Relaxed structures from a DFT study of these cases:
- the reaction O-H* + Mo(NtBu)2(NMe2)2 → O-Mo(NtBu)2(NMe2)* + HNMe2 (Mo(NtBu)2(NMe2)2 = bis(tert-butylimido)bis(dimethylamido)molybdenum) at a full inhibitor layer of (dimethylamino)trimethylsilane (bound by SiMe3(NMe2) + H* → SiC3H9* + C2H7N; 2.8 per nm²), less one molecule per cell, on amorphous SiO2 with 4.1 OH per nm²
- bis(tert-butylimido)bis(dimethylamido)molybdenum adsorbed on a full inhibitor layer of (dimethylamino)trimethylsilane (bound by SiMe3(NMe2) + H* → SiC3H9* + C2H7N; 2.8 per nm²), less one molecule per cell, on amorphous SiO2 with 4.1 OH per nm²
- the reaction O-[C3H9Si]* + Mo(NtBu)2(NMe2)2 → O-Mo(NtBu)2(NMe2)* + [C3H9Si]NMe2 (Mo(NtBu)2(NMe2)2 = bis(tert-butylimido)bis(dimethylamido)molybdenum) at a full inhibitor layer of (dimethylamino)trimethylsilane (bound by SiMe3(NMe2) + H* → SiC3H9* + C2H7N; 2.8 per nm²), less one molecule per cell, on amorphous SiO2 with 4.1 OH per nm²
- the reaction O-[C3H9Si]* + Mo(NtBu)2(NMe2)2 → O-Mo(NtBu)2(NMe2)* + [C3H9Si]NMe2 (Mo(NtBu)2(NMe2)2 = bis(tert-butylimido)bis(dimethylamido)molybdenum) at a full inhibitor layer of (dimethylamino)trimethylsilane (bound by SiMe3(NMe2) + H* → SiC3H9* + C2H7N; 2.8 per nm²) on amorphous SiO2 with 4.1 OH per nm²
- the reaction O-H* + Mo(NtBu)2(NMe2)2 → O-Mo(NtBu)2(NMe2)* + HNMe2 (Mo(NtBu)2(NMe2)2 = bis(tert-butylimido)bis(dimethylamido)molybdenum) at a full inhibitor layer of (dimethylamino)trimethylsilane (bound by SiMe3(NMe2) + H* → SiC3H9* + C2H7N; 2.8 per nm²) on amorphous SiO2 with 4.1 OH per nm²
- bis(tert-butylimido)bis(dimethylamido)molybdenum adsorbed on a full inhibitor layer of (dimethylamino)trimethylsilane (bound by SiMe3(NMe2) + H* → SiC3H9* + C2H7N; 2.8 per nm²) on amorphous SiO2 with 4.1 OH per nm²

They can include metastable forms and reference structures, such as a clean host or a free molecule. Learned potentials proposed many of the starting structures, and made any amorphous part.

A slab (C24H74MoN4O60Si33), relaxed in r2SCAN+rVV10 with the first 34 atoms held:
196
Lattice="12.0481 0 0 -0.1842 12.0409 0 0 0 32.5" pbc="T T F"
H 6.495 8.504 6
H 1.397 2.37 6.221
H 5.891 4.253 6.189
H 11.44 11.547 6.236
O 0.269 11.591 6.618
O 0.771 2.226 6.933
O 8.161 3.645 7.092
H 10.633 4.226 7.212
Si 6.606 3.958 7.436
Si 6.571 8.685 7.449
Si 0.771 0.764 7.654
O 7.192 10.182 7.744
H 2.94 4.14 7.884
Si 9.444 3.98 8.027
O 5.941 2.668 8.148
O 7.549 7.546 8.092
O 5.076 8.57 8.086
O 2.237 0.405 8.21
O 6.488 5.182 8.481
O 9.145 0.083 8.704
O 11.695 0.874 8.784
O 9.067 5.368 8.81
O 3.884 10.753 8.875
O 9.703 2.679 8.951
Si 7.654 6.183 8.968
Si 7.948 10.878 9.001
Si 3.326 0.06 9.347
Si 10.2 1.178 9.301
Si 4.285 9.267 9.312
O 8.806 9.659 9.647
O 2.968 8.441 9.835
O 6.863 11.426 10.101
O 5.329 9.28 10.562
O 2.308 11.819 10.685
Si 2.999 4.303 9.328
O 2.981 5.897 9.472
O 4.465 1.169 9.663
Si 5.348 2.525 9.653
O 4.369 3.755 9.983
O 1.795 3.585 10.142
O 7.31 6.455 10.52
Si 2.834 7.025 10.589
O 6.541 2.659 10.744
O 10.333 1.103 10.909
Si 9.219 9.5 11.216
O 1.396 6.782 11.313
O 10.692 10.046 11.528
O 11.747 3.267 11.559
O 4.135 7.029 11.577
O 9.042 3.197 11.738
Si 1.315 3.311 11.667
O 9.021 7.982 11.708
Si 7.114 11.49 11.715
Si 10.448 2.381 11.916
Si 7.69 7.089 11.947
Si 4.981 8.391 11.908
Si 7.594 2.486 11.954
Si 2.01 0.291 12.135
O 7.881 0.901 12.062
O 8.213 10.394 12.094
O 1.996 1.927 12.212
O 0.316 11.862 12.387
O 6.42 7.966 12.521
O 1.735 4.565 12.637
Si 1.181 6.098 12.785
O 5.91 11.214 12.763
O 4.004 9.246 12.86
Si 11.39 10.67 12.851
O 8.012 5.984 13.063
O 2.755 11.603 13.251
O 10.681 1.892 13.426
O 7.043 2.914 13.416
O 0.227 9.429 13.407
O 11.754 6.035 13.468
O 1.938 7.197 13.724
Si 3.38 10.267 13.944
O 10.337 11.353 13.903
Si 1.147 8.489 14.361
Si 5.93 11.349 14.404
Si 10.172 0.808 14.51
H 4.329 3.601 14.624
Si 8.348 6.164 14.649
O 6.032 0.881 14.744
Si 7.212 1.977 14.745
H 1.442 2.24 14.717
O 8.612 1.169 14.783
O 9.728 7.017 14.788
H 6.681 7.632 14.878
O 2.334 9.448 14.869
O 4.546 10.72 14.948
H 5.104 5.137 15.043
Si 11.259 6.543 14.959
O 7.161 10.624 15.129
H 1.075 11.458 15.226
C 4.548 4.287 15.448
O 8.658 4.775 15.375
O 7.123 6.942 15.384
O 0.112 7.84 15.42
C 1.222 2.55 15.743
H 0.629 3.464 15.69
H 7.963 4.181 15.711
H 3.592 4.66 15.821
O 10.895 1.002 15.925
O 6.952 2.896 16.05
O 11.457 5.415 16.078
H 2.178 2.785 16.213
H 9.39 8.816 16.243
C 1.048 11.625 16.302
H 10.036 10.452 16.359
Si 0.345 1.168 16.62
H 4.007 7.89 16.572
Si 7.606 10.466 16.745
H 2.083 11.639 16.651
H 4.304 1.248 16.76
Si 5.522 3.428 16.778
C 9.313 9.756 16.787
H 0.546 10.768 16.758
H 3.039 6.472 16.987
H 6.376 8.364 17.236
H 8.624 0.72 17.321
H 5.317 9.776 17.331
H 10.058 3.052 17.366
C 3.783 7.18 17.381
C 4.566 2.002 17.504
H 2.423 9.508 17.54
C 7.821 0.058 17.645
H 6.878 0.6 17.572
H 4.693 6.635 17.618
C 6.32 9.404 17.558
Si 11.19 5.261 17.717
H 1.359 8.102 17.679
H 6.664 5.389 17.792
H 9.6 9.576 17.826
H 3.638 2.388 17.939
H 8.946 4.32 17.854
C 9.942 3.914 18.024
H 1.355 4.147 18.03
H 9.5 7.053 17.962
C 6.123 4.511 18.155
H 11.124 7.707 18.202
C 2.124 8.689 18.205
H 5.114 1.516 18.314
C 10.482 6.844 18.392
C 0.163 1.372 18.458
C 0.788 4.933 18.532
N 3.266 7.86 18.544
H 1.406 5.835 18.56
H 6.431 9.419 18.643
H 7.797 11.875 18.706
H 11.793 2.322 18.777
H 6.806 3.925 18.776
H 5.318 4.864 18.803
H 11.579 0.57 18.852
H 1.149 1.265 18.917
H 9.986 3.567 19.061
H 1.664 9.119 19.097
H 3.101 11.668 19.298
H 10.352 6.754 19.475
H 0.634 4.618 19.568
H 7.917 8.035 19.666
H 5.562 11.368 19.866
H 7.621 5.608 20.174
Mo 3.906 7.977 20.4
C 2.883 11.816 20.358
H 3.105 0.846 20.577
N 5.497 7.244 20.622
H 1.872 11.456 20.556
C 7.725 8.265 20.714
H 7.299 9.267 20.781
N 3.81 9.654 20.902
C 5.314 11.558 20.912
H 5.569 0.592 21.098
C 7.389 5.841 21.214
H 8.679 8.256 21.249
C 3.9 11.051 21.217
C 6.767 7.237 21.322
H 3.735 5.179 21.391
H 6.044 11.047 21.541
H 1.986 4.989 21.599
H 6.7 5.083 21.592
N 2.681 6.981 21.58
H 8.314 5.793 21.795
C 2.861 5.582 21.902
H 0.604 7.048 21.948
H 1.443 8.609 22.03
C 1.535 7.548 22.256
C 3.582 11.246 22.704
C 6.506 7.577 22.794
H 6.052 8.567 22.872
H 2.577 10.884 22.929
H 3.822 0.263 22.97
H 2.995 5.438 22.985
H 5.819 6.852 23.233
H 1.622 7.432 23.347
H 4.292 10.691 23.318
H 7.439 7.567 23.362

A slab (C24H74MoN4O60Si33), relaxed in r2SCAN+rVV10 with the first 34 atoms held:
196
Lattice="12.0481 0 0 -0.1842 12.0409 0 0 0 32.5" pbc="T T F"
H 6.495 8.504 6
H 1.397 2.37 6.221
H 5.891 4.253 6.189
H 11.44 11.547 6.236
O 0.269 11.591 6.618
O 0.771 2.226 6.933
O 8.161 3.645 7.092
H 10.633 4.226 7.212
Si 6.606 3.958 7.436
Si 6.571 8.685 7.449
Si 0.771 0.764 7.654
O 7.192 10.182 7.744
H 2.94 4.14 7.884
Si 9.444 3.98 8.027
O 5.941 2.668 8.148
O 7.549 7.546 8.092
O 5.076 8.57 8.086
O 2.237 0.405 8.21
O 6.488 5.182 8.481
O 9.145 0.083 8.704
O 11.695 0.874 8.784
O 9.067 5.368 8.81
O 3.884 10.753 8.875
O 9.703 2.679 8.951
Si 7.654 6.183 8.968
Si 7.948 10.878 9.001
Si 3.326 0.06 9.347
Si 10.2 1.178 9.301
Si 4.285 9.267 9.312
O 8.806 9.659 9.647
O 2.968 8.441 9.835
O 6.863 11.426 10.101
O 5.329 9.28 10.562
O 2.308 11.819 10.685
Si 3.005 4.298 9.329
O 3.016 5.895 9.457
O 4.471 1.162 9.662
Si 5.356 2.518 9.658
O 4.37 3.742 9.989
O 1.79 3.602 10.149
O 7.293 6.464 10.51
Si 2.852 7.019 10.574
O 6.543 2.645 10.761
O 10.334 1.102 10.91
Si 9.206 9.494 11.216
O 1.41 6.772 11.281
O 10.677 10.05 11.515
O 11.746 3.255 11.585
O 4.141 7.029 11.576
Si 1.314 3.313 11.675
O 9.02 7.973 11.704
Si 7.105 11.484 11.717
O 9.043 3.181 11.77
Si 10.45 2.361 11.94
Si 7.69 7.079 11.937
Si 4.983 8.391 11.912
Si 7.595 2.467 11.977
Si 1.998 0.295 12.127
O 7.896 0.883 12.071
O 8.187 10.37 12.098
O 1.997 1.927 12.21
O 0.302 11.866 12.371
O 6.42 7.949 12.528
O 1.739 4.568 12.642
Si 1.189 6.105 12.754
Si 11.388 10.663 12.832
O 5.891 11.238 12.765
O 4.009 9.242 12.874
O 8.028 5.937 13.01
O 2.735 11.598 13.241
O 10.681 1.858 13.449
O 7.042 2.872 13.447
O 11.742 6.069 13.38
O 0.23 9.419 13.369
O 1.941 7.203 13.701
Si 3.359 10.271 13.941
O 10.339 11.319 13.905
Si 1.139 8.488 14.339
Si 5.909 11.335 14.409
Si 10.181 0.768 14.533
Si 8.372 6.083 14.597
O 6.054 0.854 14.811
O 8.626 1.136 14.824
Si 7.229 1.954 14.789
H 4.158 3.307 14.823
O 9.726 6.97 14.757
H 6.636 7.464 14.783
H 4.974 4.876 14.857
Si 11.267 6.523 14.891
O 2.297 9.474 14.871
O 4.509 10.744 14.95
H 1.877 1.089 14.958
O 7.105 10.527 15.104
O 8.722 4.695 15.305
O 7.119 6.826 15.319
O 0.097 7.825 15.382
C 4.48 4.123 15.476
H 1.24 2.607 15.588
H 8.041 4.123 15.706
O 10.913 0.911 15.95
C 1.593 1.612 15.873
H 3.579 4.578 15.899
O 11.525 5.354 15.951
H 0.047 10.373 16.011
O 6.997 2.892 16.089
H 9.835 10.168 16.19
H 9.214 8.538 16.385
H 2.502 1.728 16.467
Si 7.449 10.236 16.724
Si 0.274 0.679 16.793
Si 5.607 3.518 16.826
C 9.163 9.549 16.785
C 0.423 10.893 16.891
H 5.171 9.36 16.977
H 1.489 10.68 16.973
H 6.343 8.046 17.112
H 4.576 1.294 17.248
H 8.373 0.484 17.389
H 10.169 3.092 17.438
H 6.791 5.622 17.377
C 6.145 9.083 17.385
H 6.626 0.302 17.591
H 1.511 3.827 17.587
Si 11.481 5.209 17.606
C 7.4 11.831 17.687
C 4.796 2.184 17.841
H 9.541 9.537 17.81
H -0.083 10.455 17.755
H 9.178 4.469 17.907
C 6.212 4.881 17.93
H 1.843 5.532 17.908
C 10.147 3.991 18.057
C 1.154 4.709 18.122
H 11.743 7.642 18.082
H 3.854 2.561 18.25
H 10.047 7.154 18.159
H 3.698 8.265 18.309
H 2.001 8.784 18.294
H 5.378 5.407 18.401
C 11.067 6.845 18.399
C 0.071 1.263 18.548
H 6.072 9.133 18.474
H 5.422 1.888 18.686
H 0.052 2.342 18.67
H 6.836 4.475 18.73
H 7.538 11.601 18.749
H 4.345 10.73 18.776
C 2.817 8.43 18.929
H 2.644 11.218 18.868
H 11.201 0.854 18.98
H 0.911 0.874 19.134
H 10.215 3.691 19.106
H 1.209 4.501 19.193
H 2.527 7.477 19.375
C 3.483 10.813 19.439
H 11.133 6.755 19.488
H 8.139 8.712 19.613
H 3.628 4.668 19.855
H 8.149 6.312 19.91
C 3.118 9.447 20.037
H 3.729 11.518 20.236
H 1.035 9.961 20.37
C 7.748 8.832 20.633
H 4.914 3.838 20.742
H 7.119 9.724 20.657
C 3.869 4.147 20.783
N 4.232 8.976 20.823
H 3.243 3.253 20.853
C 7.786 6.454 20.938
C 1.891 9.596 20.945
N 6.998 7.663 21.042
H 1.931 6.068 21.081
H 7.19 5.587 21.218
H 8.608 9.003 21.298
H 1.632 8.633 21.388
H 8.67 6.498 21.592
Mo 5.172 7.824 21.767
H 2.095 10.304 21.751
N 4.5 6.207 21.877
C 3.629 5.068 21.984
C 2.17 5.535 22.003
H 1.494 4.681 22.1
H 2.002 6.212 22.844
H 4.458 10.478 23.143
H 5.001 4.007 23.285
C 3.956 4.325 23.285
H 3.323 3.441 23.394
N 5.232 8.586 23.579
C 4.752 9.882 24.004
H 3.795 4.979 24.143
H 6.006 6.792 24.351
H 5.532 10.426 24.555
C 5.645 7.762 24.696
H 3.886 9.785 24.677
H 6.456 8.244 25.259
H 4.813 7.588 25.395

A slab (C24H74MoN4O60Si33), relaxed in r2SCAN+rVV10 with the first 34 atoms held:
196
Lattice="12.0481 0 0 -0.1842 12.0409 0 0 0 32.5" pbc="T T F"
H 6.495 8.504 6
H 1.397 2.37 6.221
H 5.891 4.253 6.189
H 11.44 11.547 6.236
O 0.269 11.591 6.618
O 0.771 2.226 6.933
O 8.161 3.645 7.092
H 10.633 4.226 7.212
Si 6.606 3.958 7.436
Si 6.571 8.685 7.449
Si 0.771 0.764 7.654
O 7.192 10.182 7.744
H 2.94 4.14 7.884
Si 9.444 3.98 8.027
O 5.941 2.668 8.148
O 7.549 7.546 8.092
O 5.076 8.57 8.086
O 2.237 0.405 8.21
O 6.488 5.182 8.481
O 9.145 0.083 8.704
O 11.695 0.874 8.784
O 9.067 5.368 8.81
O 3.884 10.753 8.875
O 9.703 2.679 8.951
Si 7.654 6.183 8.968
Si 7.948 10.878 9.001
Si 3.326 0.06 9.347
Si 10.2 1.178 9.301
Si 4.285 9.267 9.312
O 8.806 9.659 9.647
O 2.968 8.441 9.835
O 6.863 11.426 10.101
O 5.329 9.28 10.562
O 2.308 11.819 10.685
Si 3 4.303 9.327
O 2.984 5.897 9.472
O 4.465 1.168 9.663
Si 5.349 2.524 9.653
O 4.37 3.755 9.983
O 1.794 3.587 10.14
O 7.307 6.458 10.517
Si 2.834 7.025 10.589
O 6.538 2.654 10.75
O 10.336 1.107 10.909
Si 9.219 9.503 11.216
O 1.395 6.777 11.313
O 10.687 10.061 11.528
O 11.746 3.272 11.558
O 4.135 7.03 11.578
O 9.037 3.199 11.74
Si 1.315 3.313 11.665
O 9.029 7.982 11.7
Si 7.113 11.488 11.718
Si 10.446 2.385 11.914
Si 7.698 7.089 11.939
Si 4.986 8.389 11.908
Si 7.594 2.48 11.957
Si 2.014 0.294 12.135
O 7.892 0.896 12.059
O 8.205 10.385 12.096
O 1.996 1.929 12.21
O 0.323 11.863 12.395
O 6.426 7.959 12.519
O 1.74 4.564 12.637
Si 1.185 6.096 12.787
O 5.918 11.225 12.784
O 4.02 9.248 12.865
Si 11.389 10.675 12.853
O 8.034 5.977 13.043
O 2.771 11.607 13.242
O 10.678 1.9 13.425
O 7.04 2.894 13.423
O 0.216 9.424 13.401
O 11.764 6.024 13.484
O 1.941 7.201 13.718
Si 3.386 10.272 13.941
O 10.342 11.362 13.909
Si 1.146 8.493 14.352
Si 5.933 11.341 14.428
Si 10.181 0.817 14.516
Si 8.37 6.16 14.629
H 1.471 2.333 14.739
H 4.261 3.589 14.685
O 6.046 0.869 14.791
O 8.619 1.163 14.798
Si 7.219 1.973 14.762
O 9.739 7.027 14.781
H 6.681 7.601 14.825
H 5.14 5.106 14.927
O 2.33 9.456 14.853
Si 11.267 6.547 14.97
O 4.54 10.722 14.96
O 7.142 10.581 15.153
H 1.108 11.54 15.159
O 8.694 4.773 15.35
O 7.131 6.929 15.348
C 4.568 4.324 15.434
O 0.122 7.845 15.421
H 0.648 3.525 15.743
H 8.005 4.172 15.686
C 1.241 2.611 15.772
H 3.66 4.782 15.833
O 10.917 1.03 15.921
O 6.976 2.917 16.053
O 11.454 5.435 16.106
H 9.487 8.885 16.192
C 1.084 11.676 16.239
H 2.193 2.831 16.26
H 10.039 10.55 16.374
Si 0.372 1.2 16.608
H 2.119 11.685 16.586
H 0.586 10.805 16.672
Si 5.581 3.537 16.78
C 9.357 9.798 16.772
Si 7.61 10.405 16.76
H 2.551 6.738 16.935
H 4.138 7.524 16.887
H 4.365 1.37 16.951
H 6.46 8.236 17.171
H 8.472 0.707 17.332
H 10.109 3.015 17.337
H 2.855 9.666 17.363
H 1.358 8.732 17.479
H 5.399 9.606 17.536
H 6.741 0.46 17.606
C 4.64 2.176 17.636
H 6.699 5.606 17.559
C 3.402 7.053 17.556
C 6.428 9.239 17.597
Si 11.151 5.258 17.736
C 7.538 12.031 17.671
H 8.938 4.238 17.797
H 9.657 9.592 17.803
H 9.437 7.05 17.945
C 9.941 3.868 17.996
H 1.378 4.278 18.036
C 6.227 4.741 18.033
H 3.85 6.163 17.991
C 2.229 9.081 18.048
H 3.719 2.589 18.061
H 11.059 7.682 18.271
C 10.399 6.823 18.411
C 0.204 1.355 18.452
H 5.212 1.75 18.463
C 0.732 4.959 18.592
N 2.964 7.957 18.592
H 6.967 4.246 18.667
H 5.438 5.113 18.689
H 1.269 5.901 18.739
H 6.675 9.155 18.659
H 7.729 11.829 18.73
H 11.615 0.551 18.832
H 11.847 2.302 18.798
H 1.875 9.743 18.84
H 1.194 1.229 18.901
H 9.968 3.516 19.031
H 10.223 6.708 19.485
H 3.255 11.841 19.523
H 0.567 4.526 19.582
H 7.086 6.561 19.872
H 5.615 11.055 19.863
Mo 3.341 7.972 20.521
C 3.144 11.965 20.602
H 7.027 8.103 20.737
H 3.595 0.952 20.862
H 5.919 4.5 20.921
N 4.635 6.845 20.927
C 7.065 7.019 20.86
C 5.503 11.191 20.94
H 2.097 11.802 20.864
N 3.649 9.636 20.976
H 6.008 0.163 21.199
C 4.043 10.966 21.345
H 7.988 6.762 21.386
H 6.153 10.477 21.449
N 1.75 7.394 21.536
H 11.767 7.964 21.508
H 0.88 9.303 21.534
C 5.846 6.543 21.658
H 2.346 5.399 21.775
H 0.591 5.65 21.77
C 5.911 5.026 21.876
C 0.686 8.299 21.912
C 1.553 6.073 22.094
H 5.043 4.691 22.447
H 6.814 4.758 22.429
H 5.754 8.336 22.86
C 3.878 11.138 22.858
C 5.808 7.258 23.012
H 0.582 8.357 23.006
H 2.842 10.956 23.15
H 4.337 0.111 23.16
H 1.539 6.106 23.194
H 4.513 10.43 23.391
H 4.931 6.947 23.582
H 6.705 7.027 23.594

A slab (C12H44O60Si33), relaxed in r2SCAN+rVV10 with the first 34 atoms held:
149
Lattice="12.0481 0 0 -0.1842 12.0409 0 0 0 27.5" pbc="T T F"
H 6.495 8.504 6
H 1.397 2.37 6.221
H 5.891 4.253 6.189
H 11.44 11.547 6.235
O 0.269 11.591 6.618
O 0.771 2.226 6.933
O 8.161 3.645 7.092
H 10.633 4.226 7.212
Si 6.606 3.958 7.436
Si 6.571 8.685 7.449
Si 0.771 0.764 7.654
O 7.192 10.182 7.743
H 2.94 4.14 7.884
Si 9.444 3.98 8.027
O 5.941 2.668 8.148
O 7.549 7.546 8.092
O 5.076 8.57 8.086
O 2.237 0.405 8.21
O 6.488 5.182 8.481
O 9.145 0.083 8.704
O 11.695 0.874 8.784
O 9.067 5.368 8.81
O 3.884 10.753 8.875
O 9.703 2.679 8.951
Si 7.654 6.183 8.968
Si 7.948 10.878 9
Si 3.326 0.06 9.347
Si 10.2 1.178 9.301
Si 4.285 9.267 9.312
O 8.806 9.659 9.647
O 2.968 8.441 9.835
O 6.863 11.426 10.101
O 5.329 9.28 10.562
O 2.308 11.819 10.685
Si 3.006 4.301 9.327
O 3.004 5.896 9.462
O 4.467 1.165 9.662
Si 5.352 2.521 9.654
O 4.373 3.75 9.986
O 1.798 3.589 10.142
O 7.299 6.452 10.516
Si 2.841 7.021 10.579
O 6.543 2.648 10.748
O 10.333 1.102 10.909
Si 9.212 9.497 11.218
O 1.397 6.769 11.285
O 10.682 10.043 11.541
O 11.748 3.261 11.56
O 4.134 7.031 11.578
O 9.043 3.196 11.738
Si 1.316 3.308 11.666
O 9.02 7.976 11.697
Si 7.11 11.491 11.718
Si 10.448 2.377 11.919
Si 7.689 7.084 11.937
Si 4.981 8.392 11.909
Si 7.599 2.48 11.958
Si 2 0.285 12.134
O 7.895 0.896 12.068
O 8.195 10.38 12.096
O 1.993 1.921 12.211
O 0.304 11.861 12.383
O 6.422 7.962 12.517
O 1.735 4.564 12.634
Si 1.178 6.097 12.76
O 5.905 11.241 12.774
O 4.019 9.251 12.869
Si 11.38 10.671 12.862
O 8.018 5.974 13.047
O 2.733 11.588 13.253
O 10.671 1.895 13.433
O 7.05 2.907 13.421
O 11.744 6.045 13.422
O 0.217 9.435 13.43
O 1.933 7.2 13.694
O 10.325 11.36 13.909
Si 3.374 10.263 13.95
Si 1.147 8.479 14.36
Si 5.916 11.363 14.416
Si 10.172 0.814 14.526
H 4.203 3.515 14.601
Si 8.348 6.211 14.628
H 5.103 5.032 14.733
H 6.699 7.705 14.742
O 6.04 0.892 14.782
O 8.616 1.186 14.821
Si 7.214 1.994 14.767
H 1.527 2.129 14.754
O 9.737 7.048 14.753
Si 11.256 6.533 14.92
O 2.341 9.425 14.873
O 4.525 10.748 14.954
O 7.124 10.598 15.139
C 4.526 4.293 15.297
O 7.127 7.047 15.301
H 1.017 11.327 15.306
O 8.633 4.854 15.416
O 0.128 7.802 15.418
H 0.706 3.376 15.689
H 7.945 4.226 15.701
H 3.627 4.792 15.67
C 1.288 2.456 15.77
O 10.914 0.997 15.932
O 6.948 2.954 16.045
O 11.422 5.365 16.002
H 9.425 8.882 16.201
H 2.235 2.689 16.259
H 9.976 10.544 16.404
C 1.003 11.523 16.377
Si 0.359 1.107 16.65
Si 5.529 3.603 16.702
H 2.041 11.507 16.718
C 9.291 9.788 16.791
Si 7.549 10.407 16.755
H 0.475 10.696 16.858
H 4.346 1.432 16.981
H 6.295 8.277 17.094
H 10.109 2.98 17.327
H 8.426 0.694 17.37
H 6.639 5.715 17.381
H 6.679 0.476 17.55
H 5.321 9.69 17.53
C 4.617 2.27 17.627
Si 11.154 5.231 17.642
C 6.326 9.259 17.564
C 7.464 12.031 17.669
H 8.95 4.198 17.838
H 9.427 6.996 17.84
H 9.583 9.573 17.821
C 6.072 4.929 17.882
C 9.968 3.838 17.986
H 1.314 4.13 18.01
H 3.698 2.683 18.053
H 11.04 7.673 18.092
H 1.4 5.878 18.243
H 5.194 5.398 18.334
C 10.405 6.807 18.288
C 0.785 4.991 18.42
C 0.163 1.35 18.485
H 5.215 1.889 18.457
H 6.594 9.121 18.615
H 6.681 4.517 18.69
H 7.592 11.826 18.736
H 11.953 2.359 18.792
H 11.445 0.671 18.867
H 1.108 1.082 18.968
H 10.054 3.493 19.019
H 10.261 6.731 19.37
H 0.704 4.853 19.502

A slab (C24H74MoN4O60Si33), relaxed in r2SCAN+rVV10 with the first 34 atoms held:
196
Lattice="12.0481 0 0 -0.1842 12.0409 0 0 0 32.5" pbc="T T F"
H 6.495 8.504 6
H 1.397 2.37 6.221
H 5.891 4.253 6.189
H 11.44 11.547 6.236
O 0.269 11.591 6.618
O 0.771 2.226 6.933
O 8.161 3.645 7.092
H 10.633 4.226 7.212
Si 6.606 3.958 7.436
Si 6.571 8.685 7.449
Si 0.771 0.764 7.654
O 7.192 10.182 7.744
H 2.94 4.14 7.884
Si 9.444 3.98 8.027
O 5.941 2.668 8.148
O 7.549 7.546 8.092
O 5.076 8.57 8.086
O 2.237 0.405 8.21
O 6.488 5.182 8.481
O 9.145 0.083 8.704
O 11.695 0.874 8.784
O 9.067 5.368 8.81
O 3.884 10.753 8.875
O 9.703 2.679 8.951
Si 7.654 6.183 8.968
Si 7.948 10.878 9.001
Si 3.326 0.06 9.347
Si 10.2 1.178 9.301
Si 4.285 9.267 9.312
O 8.806 9.659 9.647
O 2.968 8.441 9.835
O 6.863 11.426 10.101
O 5.329 9.28 10.562
O 2.308 11.819 10.685
Si 3.039 4.305 9.316
O 3.097 5.9 9.433
Si 5.354 2.501 9.64
O 4.471 1.154 9.656
O 4.381 3.725 10.007
O 1.795 3.628 10.099
Si 2.87 7.014 10.547
O 7.411 6.388 10.609
O 6.597 2.594 10.663
O 10.358 1.115 10.908
O 1.399 6.754 11.185
Si 9.159 9.471 11.232
O 10.609 10.104 11.486
O 9.091 3.213 11.64
Si 1.349 3.347 11.631
O 11.782 3.295 11.566
O 4.117 7.042 11.596
Si 7.1 11.501 11.697
O 9.017 7.966 11.778
Si 10.485 2.403 11.901
Si 7.664 2.473 11.853
Si 4.967 8.408 11.92
Si 1.938 0.33 12.087
O 7.936 0.886 12.075
Si 7.697 7.052 12.104
O 8.12 10.342 12.109
O 2.004 1.956 12.158
O 0.214 11.981 12.297
O 6.395 7.974 12.518
O 1.829 4.604 12.57
O 5.797 11.296 12.629
Si 1.217 6.119 12.668
Si 11.303 10.778 12.776
O 3.981 9.276 12.868
O 2.615 11.608 13.218
O 7.109 3.005 13.259
H 4.393 3.107 13.332
O 11.795 5.964 13.321
O 0.203 9.579 13.311
O 10.638 1.962 13.442
O 7.946 6.213 13.491
O 1.879 7.298 13.592
O 10.223 11.429 13.825
Si 3.287 10.307 13.905
Si 1.055 8.57 14.236
C 3.996 2.948 14.338
H 5.614 5.669 14.289
Si 5.812 11.451 14.256
H 3.024 3.446 14.375
Si 10.112 0.864 14.51
H 3.834 1.884 14.487
H 7.946 8.874 14.542
O 6.068 0.969 14.566
Si 7.173 2.132 14.628
O 2.23 9.508 14.844
O 8.598 1.38 14.891
Si 11.525 6.333 14.895
O 4.422 10.902 14.866
H 4.004 5.866 14.968
O 8.598 8.3 14.959
O 6.999 10.644 14.973
O 9.984 6.11 15.135
Si 8.454 6.676 15.058
H 1.854 0.706 15.192
C 5.026 5.554 15.204
O -0.051 7.882 15.189
O 6.622 3.167 15.729
Si 5.032 3.755 15.651
O 10.907 0.893 15.898
O 0.382 5.464 15.929
H 5.452 6.219 15.951
H 1.573 2.201 16.074
H 11.652 10.097 16.069
C 1.649 1.116 16.183
H 5.156 8.812 16.163
H 9.334 10.478 16.251
O 7.816 6.177 16.45
Si 6.941 10.407 16.646
H 10.352 2.998 16.667
H 8.103 3.961 16.7
H 2.518 0.897 16.808
H 10.312 4.76 16.82
H 3.209 6.601 16.85
H 2.197 8.043 16.785
Si 0.093 0.39 16.881
H 6.567 7.976 16.854
C 5.947 8.869 16.916
C 0 10.576 16.963
H 6.522 0.767 17.123
H 1.034 10.251 17.095
C 8.729 10.369 17.15
H 4.934 11.747 17.199
C 4.352 3.29 17.31
C 10.046 3.83 17.306
C 2.367 7.109 17.319
H 4.353 2.2 17.396
Si 0.851 6.04 17.43
C 5.998 11.824 17.437
H 3.331 3.638 17.452
H 11.071 7.757 17.502
H 8.514 1.713 17.584
N 8.611 3.83 17.57
H 8.98 9.401 17.585
H 11.463 10.196 17.802
H 5.466 8.891 17.894
H 8.995 11.164 17.851
H 1.225 3.635 17.969
H 4.985 3.695 18.096
H 5.306 6.741 18.117
H 7.095 2.558 18.246
C 8.18 2.575 18.174
C 11.519 7.041 18.192
H 10.577 3.754 18.253
H 2.67 7.376 18.337
C 1.205 4.57 18.531
H 6.096 11.775 18.524
C 11.811 1.001 18.607
H 10.728 6.402 18.594
H 11.904 2.079 18.702
Mo 8.029 5.825 18.714
H 10.809 0.715 18.94
H 4.213 5.617 18.924
H 2.162 4.669 19.046
C 5.155 6.165 19.025
H 11.916 7.615 19.035
H 8.603 2.494 19.174
N 6.239 5.232 19.241
N 7.931 7.523 19.221
H 7.413 10.24 19.216
H 0.482 0.542 19.293
H 0.436 4.479 19.299
H 9.78 9.519 19.542
H 5.058 6.867 19.869
N 8.896 5.064 20.043
H 6.076 9.354 19.968
C 7.111 9.676 20.091
H 11.086 3.401 20.191
H 4.964 3.875 20.199
C 5.945 4.344 20.347
C 8.035 8.478 20.312
H 6.694 3.562 20.42
C 9.479 8.981 20.439
H 10.164 8.149 20.58
H 9.682 2.501 20.766
H 11.311 5.93 20.822
C 10.365 3.316 20.999
H 7.164 10.344 20.955
C 9.613 4.635 21.232
H 5.908 4.894 21.299
H 9.563 9.658 21.293
H 6.565 7.472 21.547
C 7.603 7.804 21.618
C 10.647 5.69 21.653
H 8.224 6.94 21.817
H 10.91 3.046 21.906
H 10.173 6.609 21.992
H 7.996 3.524 22.175
C 8.635 4.379 22.393
H 11.253 5.298 22.473
H 7.688 8.503 22.454
H 8.001 5.237 22.602
H 9.212 4.149 23.291
